Relaxed structures: Fm-3m KCl(110) on Fm-3m CaF2(110)

3 cells of KCl(110) on 4 of CaF2(110), with [1-1-2] along [1-10]; the film is strained by +0.4% and +0.4% in the plane and −0.2% along its normal. The learned potential PET-MAD placed the film on the substrate, for up to three pairs of terminations. DFT then relaxed up to 6 Å on each side of the interface, with the rest of the substrate held and the rest of the film rigid, and the same atoms of each slab alone.

The interface (40 Ca, 27 Cl, 80 F and 27 K atoms), relaxed in r2SCAN+rVV10:
174
Lattice="7.6747 0 0 0 10.8537 0 0 0 50.4" pbc="T T F"
F 0.003 1.426 6.574
F 3.84 1.426 6.574
F 0.003 4 6.582
F 3.841 4 6.582
F 0.003 6.853 6.574
F 3.84 6.853 6.574
F 0.003 9.427 6.582
F 3.841 9.427 6.582
Ca 1.921 2.713 6.761
Ca 5.759 2.713 6.761
Ca 1.921 8.14 6.761
Ca 5.759 8.14 6.761
Ca 0.001 0 8.433
Ca 3.839 0 8.433
Ca 0.001 5.427 8.433
Ca 3.839 5.427 8.433
F 1.921 1.349 8.536
F 5.758 1.349 8.536
F 1.921 4.078 8.538
F 5.758 4.078 8.538
F 1.921 6.775 8.536
F 5.758 6.775 8.536
F 1.921 9.505 8.538
F 5.758 9.505 8.538
F 0.001 1.355 10.419
F 3.839 1.355 10.419
F 0.001 4.071 10.42
F 3.839 4.071 10.42
F 0.001 6.782 10.419
F 3.839 6.782 10.419
F 0.001 9.498 10.42
F 3.839 9.498 10.42
Ca 1.919 2.713 10.455
Ca 5.757 2.713 10.455
Ca 1.919 8.14 10.455
Ca 5.757 8.14 10.455
Ca 0 0 12.349
Ca 3.837 0 12.349
F 1.919 1.357 12.349
F 5.756 1.357 12.349
F 1.919 4.07 12.349
F 5.756 4.07 12.349
Ca 0 5.427 12.349
Ca 3.837 5.427 12.349
F 1.919 6.784 12.349
F 5.756 6.784 12.349
F 1.919 9.497 12.349
F 5.756 9.497 12.349
F 0 1.357 14.268
F 3.837 1.357 14.268
Ca 1.919 2.713 14.268
Ca 5.756 2.713 14.268
F 0 4.07 14.268
F 3.837 4.07 14.268
F 0 6.784 14.268
F 3.837 6.784 14.268
Ca 1.919 8.14 14.268
Ca 5.756 8.14 14.268
F 0 9.497 14.268
F 3.837 9.497 14.268
Ca 0 0 16.187
Ca 3.837 0 16.187
F 1.919 1.357 16.187
F 5.756 1.357 16.187
F 1.919 4.07 16.187
F 5.756 4.07 16.187
Ca 0 5.427 16.187
Ca 3.837 5.427 16.187
F 1.919 6.784 16.187
F 5.756 6.784 16.187
F 1.919 9.497 16.187
F 5.756 9.497 16.187
F 0 1.357 18.105
F 3.837 1.357 18.105
Ca 1.919 2.713 18.105
Ca 5.756 2.713 18.105
F 0 4.07 18.105
F 3.837 4.07 18.105
F 0 6.784 18.105
F 3.837 6.784 18.105
Ca 1.919 8.14 18.105
Ca 5.756 8.14 18.105
F 0 9.497 18.105
F 3.837 9.497 18.105
Ca 0.009 0.006 19.975
F 1.944 1.351 20.002
F 5.751 1.356 20.029
F 1.906 4.07 20.025
F 5.756 4.074 20.021
Ca 3.836 5.435 19.996
Ca 7.663 5.419 20.009
F 5.738 6.787 20.013
F 1.938 9.489 20.024
F 5.755 9.489 20.047
Ca 3.845 10.843 20.014
F 1.916 6.784 20.059
F 3.819 1.328 21.935
F 0.06 1.385 21.851
F 7.671 4.004 21.941
F 3.819 4.11 21.886
F 7.575 6.721 21.926
F 0.03 9.499 21.87
Ca 1.968 2.7 21.971
Ca 5.707 2.727 21.972
F 3.887 6.821 21.974
Ca 1.886 8.134 21.983
Ca 5.797 8.126 22.005
F 3.843 9.46 21.98
Ca 0.015 0.083 23.63
F 5.798 1.267 23.673
F 1.729 6.669 23.703
Ca 7.664 5.217 23.784
Ca 3.739 5.521 23.753
Ca 3.944 10.762 23.804
F 1.978 1.255 23.902
F 2.046 4.032 23.877
F 5.572 4.128 23.884
F 1.809 9.501 23.938
F 5.956 9.466 23.856
F 5.911 6.673 24.193
K 0.285 8.29 25.78
K 2.571 2.259 26.193
Cl 4.784 0.182 26.411
Cl 0.135 3.884 26.362
Cl 2.955 6.835 26.378
K 5.399 5.359 26.632
Cl 1.292 10.791 28.136
K 6.494 1.758 28.376
K 3.917 9.003 28.399
Cl 6.637 7.29 28.488
Cl 3.974 3.6 28.597
K 1.467 5.428 28.624
K 2.655 1.712 30.589
K 0.151 9.113 30.6
Cl 5.233 10.832 30.647
Cl 0.119 3.563 30.654
K 5.275 5.442 30.704
Cl 2.709 7.269 30.706
K 6.529 1.803 32.85
Cl 3.971 3.612 32.85
K 1.413 5.421 32.85
Cl 6.529 7.23 32.85
K 3.971 9.039 32.85
Cl 1.413 10.848 32.85
K 2.692 1.803 35.052
Cl 0.134 3.612 35.052
K 5.25 5.421 35.052
Cl 2.692 7.23 35.052
K 0.134 9.039 35.052
Cl 5.25 10.848 35.052
K 6.529 1.803 37.254
Cl 3.971 3.612 37.254
K 1.413 5.421 37.254
Cl 6.529 7.23 37.254
K 3.971 9.039 37.254
Cl 1.413 10.848 37.254
K 2.692 1.803 39.456
Cl 0.134 3.612 39.456
K 5.25 5.421 39.456
Cl 2.692 7.23 39.456
K 0.134 9.039 39.456
Cl 5.25 10.848 39.456
K 6.535 1.805 41.694
Cl 3.974 3.611 41.685
K 1.419 5.423 41.694
Cl 6.532 7.229 41.685
K 3.977 9.04 41.694
Cl 1.415 10.847 41.685
K 2.693 1.799 43.761
Cl 0.142 3.613 43.813
K 5.251 5.417 43.761
Cl 2.7 7.231 43.813
K 0.135 9.034 43.761
Cl 5.258 10.849 43.813

The strained slab of Fm-3m KCl(110) alone (27 Cl and 27 K atoms), relaxed in r2SCAN+rVV10:
54
Lattice="7.6747 0 0 0 10.8537 0 0 0 30.72" pbc="T T F"
Cl 0.143 3.611 6.603
Cl 2.698 7.227 6.606
Cl 5.264 10.846 6.597
K 2.696 1.799 6.661
K 5.255 5.411 6.676
K 0.148 9.034 6.663
K 6.534 1.802 8.716
K 1.419 5.421 8.726
K 3.983 9.045 8.709
Cl 3.972 3.606 8.753
Cl 6.535 7.232 8.753
Cl 1.419 10.848 8.753
K 2.696 1.803 10.985
Cl 0.134 3.615 10.965
K 5.253 5.421 10.976
Cl 2.696 7.231 10.962
K 0.138 9.04 10.981
Cl 5.255 10.85 10.961
K 6.53 1.805 13.16
Cl 3.972 3.614 13.16
K 1.414 5.423 13.16
Cl 6.53 7.232 13.16
K 3.972 9.041 13.16
Cl 1.414 10.85 13.16
K 2.693 1.805 15.362
Cl 0.134 3.614 15.362
K 5.251 5.423 15.362
Cl 2.693 7.232 15.362
K 0.134 9.041 15.362
Cl 5.251 10.85 15.362
K 6.53 1.805 17.564
Cl 3.972 3.614 17.564
K 1.414 5.423 17.564
Cl 6.53 7.232 17.564
K 3.972 9.041 17.564
Cl 1.414 10.85 17.564
K 2.693 1.805 19.766
Cl 0.134 3.614 19.766
K 5.251 5.423 19.766
Cl 2.693 7.232 19.766
K 0.134 9.041 19.766
Cl 5.251 10.85 19.766
K 6.536 1.806 22.004
Cl 3.975 3.612 21.995
K 1.419 5.424 22.004
Cl 6.533 7.23 21.995
K 3.978 9.042 22.004
Cl 1.416 10.848 21.995
K 2.694 1.8 24.071
Cl 0.143 3.614 24.123
K 5.252 5.418 24.071
Cl 2.701 7.232 24.123
K 0.136 9.036 24.071
Cl 5.259 10.85 24.123
